Relaxed surfaces of Ni3Si4 (C2/m)

Miller indices refer to the conventional cell with roughly a = 10.8 Å, b = 3.6 Å, c = 4.6 Å, beta = 105.0°. A slab's termination, or an adsorbate's site, needn't be the most stable one. Unless it was free, the lattice is the bulk crystal's, which may come from another functional.

A (20-1) slab (9 Ni and 12 Si atoms), relaxed in r2SCAN:
21
Lattice="3.6145 0 0 1.8073 6.1774 0 0 0 25.4411" pbc="T T F"
Si 1.807 1.5 7.303
Si 1.807 3.892 8.161
Ni 3.615 0.134 8.336
Ni 3.615 2.482 8.772
Ni 3.615 4.893 9.233
Si 1.807 1.043 9.648
Si 1.807 5.313 10.609
Si 3.615 3.334 10.886
Si 1.807 1.331 11.984
Ni 1.807 3.772 12.314
Ni 0 0 12.721
Ni 3.615 2.405 13.127
Si 3.615 4.847 13.457
Si 1.807 2.844 14.555
Si 3.615 0.864 14.832
Si 3.615 5.135 15.793
Ni 1.807 1.285 16.208
Ni 1.807 3.695 16.669
Ni 1.807 6.044 17.105
Si 3.615 2.285 17.28
Si 3.615 4.677 18.138

A (20-1) slab with N added as an adsorbate (1 N, 18 Ni and 24 Si atoms), relaxed in r2SCAN with the first 22 atoms held:
43
Lattice="1.8073 6.1774 0 -7.2291 0 0 0 0 25.4411" pbc="T T F"
Si -5.422 1.5 6.053
Si -1.807 1.5 6.053
Si -5.422 3.892 6.911
Si -1.807 3.892 6.911
Ni -3.615 0.134 7.086
Ni 0 0.134 7.086
Ni -3.615 2.482 7.522
Ni 0 2.482 7.522
Ni -3.615 4.893 7.983
Ni 0 4.893 7.983
Si -5.422 1.043 8.398
Si -1.807 1.043 8.398
Si -5.422 5.313 9.359
Si -1.807 5.313 9.359
Si -3.615 3.334 9.636
Si 0 3.334 9.636
Si -5.422 1.331 10.734
Si -1.807 1.331 10.734
Ni -5.422 3.772 11.064
Ni -1.807 3.772 11.064
Ni -3.615 0 11.471
Ni 0 0 11.471
Ni -3.62 2.399 11.864
Ni 0.001 2.411 11.898
Si -3.615 4.86 12.135
Si -0.002 4.842 12.222
Si -1.841 2.821 13.293
Si -5.396 2.853 13.331
Si -3.61 0.857 13.57
Si 0.016 0.868 13.587
Si -3.577 5.098 14.459
Si 0.058 5.133 14.562
Ni -5.405 1.259 14.945
Ni -1.812 1.296 14.979
Ni -1.765 3.706 15.352
Ni -5.298 3.69 15.457
Ni -1.802 6.007 15.899
Ni -5.43 6.076 15.893
Si 0.02 2.314 16.035
Si -3.581 2.074 16.206
Si 0.008 4.667 16.91
Si -3.651 5.045 16.911
N -3.925 3.391 17.191

A (20-1) slab with N added as an adsorbate (1 N, 18 Ni and 24 Si atoms), relaxed in r2SCAN with the first 22 atoms held:
43
Lattice="1.8073 6.1774 0 -7.2291 0 0 0 0 25.4411" pbc="T T F"
Si -5.422 1.5 6.053
Si -1.807 1.5 6.053
Si -5.422 3.892 6.911
Si -1.807 3.892 6.911
Ni -3.615 0.134 7.086
Ni 0 0.134 7.086
Ni -3.615 2.482 7.522
Ni 0 2.482 7.522
Ni -3.615 4.893 7.983
Ni 0 4.893 7.983
Si -5.422 1.043 8.398
Si -1.807 1.043 8.398
Si -5.422 5.313 9.359
Si -1.807 5.313 9.359
Si -3.615 3.334 9.636
Si 0 3.334 9.636
Si -5.422 1.331 10.734
Si -1.807 1.331 10.734
Ni -5.422 3.772 11.064
Ni -1.807 3.772 11.064
Ni -3.615 0 11.471
Ni 0 0 11.471
Ni -3.618 2.407 11.87
Ni 0.009 2.396 11.852
Si -0.009 4.836 12.175
Si -3.618 4.849 12.323
Si -5.422 2.819 13.283
Si -1.798 2.885 13.26
Si -3.659 0.866 13.568
Si 0.013 0.882 13.581
Si -0.026 5.193 14.486
Si -3.66 5.017 14.785
Ni -1.834 1.333 14.882
Ni -5.457 1.272 14.998
Ni -5.534 3.747 15.329
Ni -1.787 3.698 15.399
Ni -1.741 6.024 15.792
Si -3.627 2.511 15.934
Si -0.076 2.28 16.041
Ni 1.715 6.111 15.954
Si 0.002 4.604 16.819
N -4.303 1.295 16.927
Si -5.443 0.096 17.328

A (20-1) slab with N added as an adsorbate (1 N, 18 Ni and 24 Si atoms), relaxed in r2SCAN with the first 22 atoms held:
43
Lattice="1.8073 6.1774 0 -7.2291 0 0 0 0 25.4411" pbc="T T F"
Si -5.422 1.5 6.053
Si -1.807 1.5 6.053
Si -5.422 3.892 6.911
Si -1.807 3.892 6.911
Ni -3.615 0.134 7.086
Ni 0 0.134 7.086
Ni -3.615 2.482 7.522
Ni 0 2.482 7.522
Ni -3.615 4.893 7.983
Ni 0 4.893 7.983
Si -5.422 1.043 8.398
Si -1.807 1.043 8.398
Si -5.422 5.313 9.359
Si -1.807 5.313 9.359
Si -3.615 3.334 9.636
Si 0 3.334 9.636
Si -5.422 1.331 10.734
Si -1.807 1.331 10.734
Ni -5.422 3.772 11.064
Ni -1.807 3.772 11.064
Ni -3.615 0 11.471
Ni 0 0 11.471
Ni -3.622 2.401 11.863
Ni 0.002 2.399 11.87
Si 0.002 4.842 12.17
Si -3.606 4.852 12.305
Si -5.419 2.811 13.294
Si -1.823 2.877 13.268
Si -3.631 0.868 13.581
Si 0.034 0.861 13.573
Si 0.023 5.174 14.478
Si -3.576 4.975 14.74
Ni -1.775 1.342 14.901
Ni -5.414 1.243 15.001
Ni -5.428 3.677 15.363
Ni -1.729 3.71 15.404
Ni 1.745 5.999 15.758
Si -3.569 2.364 15.893
Ni -1.723 6.099 15.855
Si 0.002 2.414 16.113
Si 0.008 4.734 16.831
N -6.532 1.145 17.01
Si -3.56 6.129 17.301

A (20-1) slab (18 Ni and 24 Si atoms), relaxed in r2SCAN with the first 22 atoms held:
42
Lattice="1.8073 6.1774 0 -7.2291 0 0 0 0 25.4411" pbc="T T F"
Si -5.422 1.5 6.053
Si -1.807 1.5 6.053
Si -5.422 3.892 6.911
Si -1.807 3.892 6.911
Ni -3.615 0.134 7.086
Ni 0 0.134 7.086
Ni -3.615 2.482 7.522
Ni 0 2.482 7.522
Ni -3.615 4.893 7.983
Ni 0 4.893 7.983
Si -5.422 1.043 8.398
Si -1.807 1.043 8.398
Si -5.422 5.313 9.359
Si -1.807 5.313 9.359
Si -3.615 3.334 9.636
Si 0 3.334 9.636
Si -5.422 1.331 10.734
Si -1.807 1.331 10.734
Ni -5.422 3.772 11.064
Ni -1.807 3.772 11.064
Ni -3.615 0 11.471
Ni 0 0 11.471
Ni -3.615 2.403 11.873
Ni 0.001 2.404 11.875
Si -3.615 4.839 12.212
Si 0 4.838 12.214
Si -5.419 2.844 13.306
Si -1.809 2.845 13.306
Si -3.61 0.867 13.58
Si 0.004 0.867 13.58
Si -3.608 5.127 14.548
Si 0.006 5.133 14.549
Ni -5.417 1.279 14.956
Ni -1.802 1.282 14.957
Ni -5.416 3.686 15.425
Ni -1.805 3.686 15.425
Ni -1.801 6.034 15.848
Ni -5.417 6.035 15.853
Si -3.609 2.273 16.038
Si 0.006 2.273 16.041
Si -3.61 4.669 16.897
Si 0.002 4.661 16.897

A (20-1) slab with O added as an adsorbate (18 Ni, 1 O and 24 Si atoms), relaxed in r2SCAN with the first 22 atoms held:
43
Lattice="1.8073 6.1774 0 -7.2291 0 0 0 0 25.4411" pbc="T T F"
Si -5.422 1.5 6.053
Si -1.807 1.5 6.053
Si -5.422 3.892 6.911
Si -1.807 3.892 6.911
Ni -3.615 0.134 7.086
Ni 0 0.134 7.086
Ni -3.615 2.482 7.522
Ni 0 2.482 7.522
Ni -3.615 4.893 7.983
Ni 0 4.893 7.983
Si -5.422 1.043 8.398
Si -1.807 1.043 8.398
Si -5.422 5.313 9.359
Si -1.807 5.313 9.359
Si -3.615 3.334 9.636
Si 0 3.334 9.636
Si -5.422 1.331 10.734
Si -1.807 1.331 10.734
Ni -5.422 3.772 11.064
Ni -1.807 3.772 11.064
Ni -3.615 0 11.471
Ni 0 0 11.471
Ni -3.616 2.399 11.867
Ni -0.001 2.403 11.878
Si -0.002 4.839 12.207
Si -3.612 4.855 12.192
Si -5.408 2.82 13.291
Si -1.825 2.827 13.281
Si -3.63 0.855 13.577
Si 0.013 0.871 13.601
Si -3.616 5.07 14.542
Si -0.001 5.216 14.53
Ni -5.41 1.284 14.985
Ni -1.824 1.32 14.994
Ni -5.463 3.726 15.345
Ni -1.772 3.73 15.33
Ni -5.429 6.045 15.95
Ni -1.804 6.049 15.94
Si -3.618 2.278 16.141
Si -0.002 2.291 16.055
Si -0.008 4.641 16.849
Si -3.609 4.957 16.95
O -3.606 3.331 17.468

A (31-2) slab with N added as an adsorbate (1 N, 15 Ni and 20 Si atoms), relaxed in r2SCAN with the first 20 atoms held:
36
Lattice="6.4363 0 0 2.0246 7.3684 0 0 0 21.7424" pbc="T T F"
Si 4.637 3.903 5.609
Ni 1.662 0.762 5.997
Ni 6.33 2.462 6.02
Ni 4.014 1.732 6.13
Si 2.093 2.987 6.057
Si 3.799 5.958 6.139
Si 5.856 0.266 6.159
Si 3.243 0.152 7.515
Ni 3.072 4.378 7.651
Ni 5.339 5.217 7.786
Si 7.702 5.958 7.825
Si 4.941 2.902 7.916
Ni 7.192 3.685 7.917
Si 0.85 1.395 8.039
Si 2.32 3.043 9.374
Si 3.771 5.839 9.405
Ni 0 0 9.621
Ni 6.155 6.62 9.587
Ni 2.306 0.748 9.655
Si 4.69 1.53 9.837
Si 6.177 4.338 9.842
Si 7.615 5.969 11.19
Ni 1.304 3.703 11.306
Si 3.504 4.444 11.329
Si 0.825 1.478 11.401
Ni 3.156 2.099 11.492
Ni 5.378 3.01 11.479
Si 5.315 7.17 11.809
N 0.458 1.022 13.059
Ni 4.473 5.508 13.106
Si 5.097 1.241 13.159
Si 6.402 4.184 13.216
Ni 6.831 6.371 13.274
Ni 2.204 4.581 13.364
Si 2.649 6.737 13.53
Si 4.076 3.263 13.608

A (31-2) slab with N added as an adsorbate (1 N, 15 Ni and 20 Si atoms), relaxed in r2SCAN with the first 20 atoms held:
36
Lattice="6.4363 0 0 2.0246 7.3684 0 0 0 21.7424" pbc="T T F"
Si 4.637 3.903 5.609
Ni 1.662 0.762 5.997
Ni 6.33 2.462 6.02
Ni 4.014 1.732 6.13
Si 2.093 2.987 6.057
Si 3.799 5.958 6.139
Si 5.856 0.266 6.159
Si 3.243 0.152 7.515
Ni 3.072 4.378 7.651
Ni 5.339 5.217 7.786
Si 7.702 5.958 7.825
Si 4.941 2.902 7.916
Ni 7.192 3.685 7.917
Si 0.85 1.395 8.039
Si 2.32 3.043 9.374
Si 3.771 5.839 9.405
Ni 0 0 9.621
Ni 6.155 6.62 9.587
Ni 2.306 0.748 9.655
Si 4.69 1.53 9.837
Si 6.159 4.331 9.868
Si 7.604 5.973 11.22
Ni 1.278 3.668 11.333
Si 3.525 4.456 11.339
Si 0.794 1.397 11.369
Ni 3.147 2.142 11.483
Ni 5.396 2.993 11.56
Si 5.224 7.232 11.696
Ni 4.413 5.709 13.124
Si 4.72 1.581 13.207
Si 6.33 4.368 13.184
Ni 2.109 4.979 13.174
Si 2.623 7.21 13.164
Ni 6.681 6.606 13.279
Si 3.788 3.596 13.758
N 5.784 0.591 14.108

A (31-2) slab (15 Ni and 20 Si atoms), relaxed in r2SCAN with the first 20 atoms held:
35
Lattice="6.4363 0 0 2.0246 7.3684 0 0 0 21.7424" pbc="T T F"
Si 4.637 3.903 5.609
Ni 1.662 0.762 5.997
Ni 6.33 2.462 6.02
Ni 4.014 1.732 6.13
Si 2.093 2.987 6.057
Si 3.799 5.958 6.139
Si 5.856 0.266 6.159
Si 3.243 0.152 7.515
Ni 3.072 4.378 7.651
Ni 5.339 5.217 7.786
Si 7.702 5.958 7.825
Si 4.941 2.902 7.916
Ni 7.192 3.685 7.917
Si 0.85 1.395 8.039
Si 2.32 3.043 9.374
Si 3.771 5.839 9.405
Ni 0 0 9.621
Ni 6.155 6.62 9.587
Ni 2.306 0.748 9.655
Si 4.69 1.53 9.837
Si 6.143 4.326 9.869
Si 7.611 5.975 11.206
Ni 1.27 3.682 11.328
Si 3.521 4.467 11.326
Si 0.763 1.41 11.42
Ni 3.122 2.151 11.454
Ni 5.388 2.991 11.59
Si 5.216 7.216 11.728
Si 4.663 1.412 13.105
Ni 4.447 5.634 13.114
Si 2.608 7.104 13.086
Si 6.369 4.383 13.184
Ni 2.13 4.912 13.221
Ni 6.798 6.609 13.246
Si 3.815 3.463 13.628

A (31-2) slab with O added as an adsorbate (15 Ni, 1 O and 20 Si atoms), relaxed in r2SCAN with the first 20 atoms held:
36
Lattice="6.4363 0 0 2.0246 7.3684 0 0 0 21.7424" pbc="T T F"
Si 4.637 3.903 5.609
Ni 1.662 0.762 5.997
Ni 6.33 2.462 6.02
Ni 4.014 1.732 6.13
Si 2.093 2.987 6.057
Si 3.799 5.958 6.139
Si 5.856 0.266 6.159
Si 3.243 0.152 7.515
Ni 3.072 4.378 7.651
Ni 5.339 5.217 7.786
Si 7.702 5.958 7.825
Si 4.941 2.902 7.916
Ni 7.192 3.685 7.917
Si 0.85 1.395 8.039
Si 2.32 3.043 9.374
Si 3.771 5.839 9.405
Ni 0 0 9.621
Ni 6.155 6.62 9.587
Ni 2.306 0.748 9.655
Si 4.69 1.53 9.837
Si 6.142 4.309 9.877
Si 7.628 5.961 11.182
Ni 1.265 3.673 11.341
Si 3.518 4.467 11.323
Si 0.79 1.404 11.42
Ni 3.13 2.145 11.459
Ni 5.371 2.967 11.648
Si 5.207 7.214 11.706
Si 4.694 1.357 13.119
Ni 4.437 5.714 13.146
Si 2.56 7.124 13.106
Si 6.362 4.363 13.197
Ni 2.148 4.898 13.215
Ni 6.79 6.563 13.203
Si 3.894 3.602 13.657
O 4.142 2.18 14.486

A (31-2) slab with O added as an adsorbate (15 Ni, 1 O and 20 Si atoms), relaxed in r2SCAN with the first 20 atoms held:
36
Lattice="6.4363 0 0 2.0246 7.3684 0 0 0 21.7424" pbc="T T F"
Si 4.637 3.903 5.609
Ni 1.662 0.762 5.997
Ni 6.33 2.462 6.02
Ni 4.014 1.732 6.13
Si 2.093 2.987 6.057
Si 3.799 5.958 6.139
Si 5.856 0.266 6.159
Si 3.243 0.152 7.515
Ni 3.072 4.378 7.651
Ni 5.339 5.217 7.786
Si 7.702 5.958 7.825
Si 4.941 2.902 7.916
Ni 7.192 3.685 7.917
Si 0.85 1.395 8.039
Si 2.32 3.043 9.374
Si 3.771 5.839 9.405
Ni 0 0 9.621
Ni 6.155 6.62 9.587
Ni 2.306 0.748 9.655
Si 4.69 1.53 9.837
Si 6.15 4.335 9.874
Si 7.616 6.001 11.217
Ni 1.258 3.682 11.34
Si 3.524 4.473 11.344
Si 0.773 1.385 11.388
Ni 3.121 2.173 11.444
Ni 5.394 2.98 11.583
Si 5.24 7.243 11.751
Si 4.747 1.484 13.15
Si 6.32 4.39 13.16
Ni 2.124 4.957 13.194
Ni 4.395 5.712 13.173
Ni 6.749 6.564 13.232
Si 2.606 7.214 13.199
Si 3.832 3.525 13.675
O 5.92 0.774 14.195

A (110) slab (9 Ni and 12 Si atoms), relaxed in r2SCAN:
21
Lattice="4.6364 0 0 -1.3299 5.5221 0 0 0 23.7655" pbc="T T F"
Si -0.215 2.341 7.48
Ni 2.123 2.417 7.717
Si 0.951 4.354 8.097
Ni 3.316 4.293 8.53
Si 3.334 0.77 8.985
Ni 0.945 0.898 9.15
Si 1.951 3.028 10
Si -0.026 4.423 10.462
Ni 2.367 1.001 11.112
Si -0.007 1.396 11.246
Ni 3.307 3.156 11.883
Si 1.984 4.916 12.519
Ni -0.39 5.311 12.653
Si 2.002 1.889 13.304
Si 0.025 3.285 13.766
Ni 1.031 5.414 14.616
Si 4.608 0.02 14.781
Ni 3.297 2.02 15.236
Si 1.026 1.958 15.669
Ni -0.146 3.895 16.049
Si 2.192 3.972 16.285

A (110) slab with N added as an adsorbate (1 N, 18 Ni and 24 Si atoms), relaxed in r2SCAN with the first 22 atoms held:
43
Lattice="3.3065 5.5221 0 -5.9663 5.5221 0 0 0 23.7655" pbc="T T F"
Si -0.215 2.341 6.23
Si -1.545 7.863 6.23
Ni -2.514 2.417 6.467
Ni -3.844 7.939 6.467
Si -3.686 4.354 6.847
Si 0.951 4.354 6.847
Ni -1.321 4.293 7.28
Ni -2.651 9.815 7.28
Si -2.632 6.292 7.735
Si 2.005 6.292 7.735
Ni -5.021 6.42 7.9
Ni -0.385 6.42 7.9
Si -2.685 3.028 8.75
Si -4.015 8.55 8.75
Si -4.662 4.423 9.212
Si -0.026 4.423 9.212
Ni -3.6 6.523 9.862
Ni 1.037 6.523 9.862
Si -0.007 1.396 9.996
Si -1.337 6.918 9.996
Ni -1.33 3.156 10.633
Ni -2.66 8.678 10.633
Si 1.964 4.886 11.201
Si -2.639 4.923 11.298
Ni -5.028 5.329 11.427
Ni -0.385 5.309 11.42
Si 0.592 7.406 12.01
Si -3.95 7.417 12.088
Si 0.073 3.239 12.531
Si -1.355 8.824 12.511
Si -0.12 0.254 13.359
Ni -3.537 5.366 13.382
Ni 1.032 5.353 13.377
Si -1.334 5.533 13.585
Ni -1.408 2.081 13.883
Ni -2.637 7.567 13.995
Si -0.333 7.545 14.432
Si 0.897 1.984 14.827
Si 2.186 3.915 14.842
N -4.986 5.813 14.793
Ni -0.166 3.89 14.855
Ni -1.473 9.468 14.906
Si -2.406 3.945 15.137

A (110) slab with N added as an adsorbate (1 N, 18 Ni and 24 Si atoms), relaxed in r2SCAN with the first 22 atoms held:
43
Lattice="3.3065 5.5221 0 -5.9663 5.5221 0 0 0 23.7655" pbc="T T F"
Si -0.215 2.341 6.23
Si -1.545 7.863 6.23
Ni -2.514 2.417 6.467
Ni -3.844 7.939 6.467
Si -3.686 4.354 6.847
Si 0.951 4.354 6.847
Ni -1.321 4.293 7.28
Ni -2.651 9.815 7.28
Si -2.632 6.292 7.735
Si 2.005 6.292 7.735
Ni -5.021 6.42 7.9
Ni -0.385 6.42 7.9
Si -2.685 3.028 8.75
Si -4.015 8.55 8.75
Si -4.662 4.423 9.212
Si -0.026 4.423 9.212
Ni -3.6 6.523 9.862
Ni 1.037 6.523 9.862
Si -0.007 1.396 9.996
Si -1.337 6.918 9.996
Ni -1.33 3.156 10.633
Ni -2.66 8.678 10.633
Si -2.62 4.93 11.213
Si 1.979 4.899 11.25
Ni -5.043 5.327 11.408
Ni -0.368 5.292 11.412
Si 0.624 7.387 12.041
Si -3.983 7.443 12.119
Si -1.275 8.833 12.507
Si 0.002 3.215 12.578
Ni -3.548 5.39 13.284
Ni 1.041 5.26 13.395
Si -0.089 0.231 13.466
Si -1.311 5.494 13.552
Ni -1.484 2.019 13.945
Ni -2.54 7.493 13.975
Si -0.376 7.497 14.514
Si 2.106 3.665 14.707
Ni -1.603 9.651 14.803
Ni -0.344 3.882 14.896
Si -2.554 3.967 15.038
Si -4.462 6.636 15.091
N 0.962 2.675 15.613

A (110) slab with O added as an adsorbate (18 Ni, 1 O and 24 Si atoms), relaxed in r2SCAN with the first 22 atoms held:
43
Lattice="3.3065 5.5221 0 -5.9663 5.5221 0 0 0 23.7655" pbc="T T F"
Si -0.215 2.341 6.23
Si -1.545 7.863 6.23
Ni -2.514 2.417 6.467
Ni -3.844 7.939 6.467
Si -3.686 4.354 6.847
Si 0.951 4.354 6.847
Ni -1.321 4.293 7.28
Ni -2.651 9.815 7.28
Si -2.632 6.292 7.735
Si 2.005 6.292 7.735
Ni -5.021 6.42 7.9
Ni -0.385 6.42 7.9
Si -2.685 3.028 8.75
Si -4.015 8.55 8.75
Si -4.662 4.423 9.212
Si -0.026 4.423 9.212
Ni -3.6 6.523 9.862
Ni 1.037 6.523 9.862
Si -0.007 1.396 9.996
Si -1.337 6.918 9.996
Ni -1.33 3.156 10.633
Ni -2.66 8.678 10.633
Si -2.65 4.92 11.283
Si 1.97 4.901 11.252
Ni -5.03 5.309 11.384
Ni -0.384 5.316 11.424
Si -3.997 7.417 12.036
Si 0.685 7.408 12.056
Si 0.004 3.244 12.505
Si -1.29 8.825 12.529
Ni -3.637 5.398 13.381
Ni 1.026 5.382 13.412
Si 3.261 5.529 13.439
Si -1.381 5.515 13.55
Ni -2.679 7.576 13.925
Ni -1.336 1.968 13.976
Si -0.304 7.46 14.392
Si 1.025 1.872 14.465
Ni -0.205 3.845 14.75
Ni -1.435 9.396 14.925
Si 2.059 3.974 15.025
Si -2.458 3.938 15.082
O -2.843 9.676 16.207

A (110) slab with O added as an adsorbate (18 Ni, 1 O and 24 Si atoms), relaxed in r2SCAN with the first 22 atoms held:
43
Lattice="3.3065 5.5221 0 -5.9663 5.5221 0 0 0 23.7655" pbc="T T F"
Si -0.215 2.341 6.23
Si -1.545 7.863 6.23
Ni -2.514 2.417 6.467
Ni -3.844 7.939 6.467
Si -3.686 4.354 6.847
Si 0.951 4.354 6.847
Ni -1.321 4.293 7.28
Ni -2.651 9.815 7.28
Si -2.632 6.292 7.735
Si 2.005 6.292 7.735
Ni -5.021 6.42 7.9
Ni -0.385 6.42 7.9
Si -2.685 3.028 8.75
Si -4.015 8.55 8.75
Si -4.662 4.423 9.212
Si -0.026 4.423 9.212
Ni -3.6 6.523 9.862
Ni 1.037 6.523 9.862
Si -0.007 1.396 9.996
Si -1.337 6.918 9.996
Ni -1.33 3.156 10.633
Ni -2.66 8.678 10.633
Si -2.648 4.923 11.266
Si 1.972 4.908 11.275
Ni -5.039 5.316 11.405
Ni -0.38 5.309 11.412
Si -4.01 7.416 12.019
Si 0.682 7.385 12.045
Si -1.268 8.804 12.487
Si 0.033 3.293 12.566
Ni -3.656 5.419 13.387
Ni 1.051 5.358 13.422
Si -1.407 5.529 13.499
Si 3.267 5.548 13.538
Ni -2.678 7.529 13.901
Ni -1.291 1.989 13.954
Si -0.292 7.436 14.391
Si 1.065 1.842 14.507
Ni -0.387 4.026 14.808
Ni -1.502 9.371 14.768
Si 2.24 3.877 14.959
Si -2.568 4.001 15.091
O 1.11 2.895 15.867

A (110) slab (18 Ni and 24 Si atoms), relaxed in r2SCAN with the first 22 atoms held:
42
Lattice="3.3065 5.5221 0 -5.9663 5.5221 0 0 0 23.7655" pbc="T T F"
Si -0.215 2.341 6.23
Si -1.545 7.863 6.23
Ni -2.514 2.417 6.467
Ni -3.844 7.939 6.467
Si -3.686 4.354 6.847
Si 0.951 4.354 6.847
Ni -1.321 4.293 7.28
Ni -2.651 9.815 7.28
Si -2.632 6.292 7.735
Si 2.005 6.292 7.735
Ni -5.021 6.42 7.9
Ni -0.385 6.42 7.9
Si -2.685 3.028 8.75
Si -4.015 8.55 8.75
Si -4.662 4.423 9.212
Si -0.026 4.423 9.212
Ni -3.6 6.523 9.862
Ni 1.037 6.523 9.862
Si -0.007 1.396 9.996
Si -1.337 6.918 9.996
Ni -1.33 3.156 10.633
Ni -2.66 8.678 10.633
Si -2.652 4.916 11.266
Si 1.984 4.916 11.266
Ni -5.027 5.31 11.404
Ni -0.391 5.311 11.404
Si -3.958 7.408 12.055
Si 0.678 7.407 12.055
Si 0.027 3.278 12.512
Si -1.304 8.8 12.512
Ni -3.603 5.41 13.366
Ni 1.032 5.408 13.366
Si -1.356 5.536 13.528
Si 3.28 5.537 13.527
Ni -1.336 2.012 13.987
Ni -2.665 7.535 13.988
Si 1.028 1.949 14.421
Si -0.303 7.475 14.42
Ni -0.144 3.887 14.797
Ni -1.476 9.413 14.796
Si -2.444 3.966 15.028
Si 2.192 3.964 15.028
